Relaxed crystal structures

Ga4SnO7 (Pmn21), relaxed in r2SCAN:
{"group": "Pmn2_1", "cell": {"a": 12.953, "b": 5.329, "c": 5.065}, "sites": [["Ga", "4b", 0.1195, 0.1704, 0], ["Ga", "4b", 0.2441, 0.681, 0.0185], ["Sn", "2a", 0, 0.6689, 0.3467], ["O", "2a", 0, 0.329, 0.1061], ["O", "4b", 0.1188, 0.8344, 0.0965], ["O", "4b", 0.1425, 0.1784, 0.651], ["O", "4b", 0.2253, 0.3591, 0.1608]]}

Ga4GeO7 (Pmn21), relaxed in r2SCAN:
{"group": "Pmn2_1", "cell": {"a": 12.788, "b": 5.312, "c": 5.083}, "sites": [["Ga", "4b", 0.1201, 0.1683, 0], ["Ga", "4b", 0.241, 0.681, 0.0191], ["Ge", "2a", 0, 0.6653, 0.2949], ["O", "2a", 0, 0.3457, 0.0841], ["O", "4b", 0.1104, 0.8281, 0.0902], ["O", "4b", 0.1522, 0.153, 0.6581], ["O", "4b", 0.2241, 0.3613, 0.1663]]}

Al4SnO7 (Pmn21), relaxed in r2SCAN:
{"group": "Pmn2_1", "cell": {"a": 12.641, "b": 5.177, "c": 4.967}, "sites": [["Al", "4b", 0.1208, 0.1698, 0], ["Al", "4b", 0.2443, 0.6732, 0.0139], ["Sn", "2a", 0, 0.6662, 0.34], ["O", "2a", 0, 0.3103, 0.1005], ["O", "4b", 0.1237, 0.8374, 0.0835], ["O", "4b", 0.1479, 0.1957, 0.6647], ["O", "4b", 0.2199, 0.3642, 0.1676]]}

PbGa4O7 (Pmn21), relaxed in r2SCAN:
{"group": "Pmn2_1", "cell": {"a": 13.073, "b": 5.28, "c": 5.038}, "sites": [["Ga", "4b", 0.1184, 0.1725, 0], ["Ga", "4b", 0.2474, 0.6814, 0.0175], ["Pb", "2a", 0, 0.668, 0.3889], ["O", "2a", 0, 0.3176, 0.1202], ["O", "4b", 0.1256, 0.837, 0.0982], ["O", "4b", 0.1327, 0.208, 0.6454], ["O", "4b", 0.2277, 0.3533, 0.154]]}

In4SnO7 (Pmn21), relaxed in r2SCAN:
{"group": "Pmn2_1", "cell": {"a": 15.036, "b": 6.461, "c": 3.911}, "sites": [["In", "4b", 0.1159, 0.121, 0.0001], ["In", "4b", 0.2267, 0.6974, 0], ["Sn", "2a", 0, 0.6133, 0.2632], ["O", "2a", 0, 0.2942, 0.0103], ["O", "4b", 0.0955, 0.7892, 0.0009], ["O", "4b", 0.1703, 0.0827, 0.5016], ["O", "4b", 0.2185, 0.3659, 0.0013]]}

In4SnO7 (Pmn21), relaxed in r2SCAN:
{"group": "Pmn2_1", "cell": {"a": 15.406, "b": 5.642, "c": 4.929}, "sites": [["In", "4b", 0.1136, 0.2055, 0], ["In", "4b", 0.2217, 0.7483, -0.0166], ["Sn", "2a", 0, 0.6775, 0.3228], ["O", "2a", 0, 0.3933, 0.0229], ["O", "4b", 0.0961, 0.8598, 0.1239], ["O", "4b", 0.1925, 0.0536, 0.7146], ["O", "4b", 0.1981, 0.4269, 0.2024]]}

Ga4SnS7 (Pmn21), relaxed in r2SCAN:
{"group": "Pmn2_1", "cell": {"a": 15.18, "b": 6.253, "c": 6.074}, "sites": [["Ga", "4b", 0.1217, 0.1761, 0], ["Ga", "4b", 0.2511, 0.6734, 0.0295], ["Sn", "2a", 0, 0.682, 0.3882], ["S", "2a", 0, 0.3111, 0.1673], ["S", "4b", 0.1161, 0.8183, 0.088], ["S", "4b", 0.1197, 0.1976, 0.633], ["S", "4b", 0.2485, 0.3213, 0.1413]]}
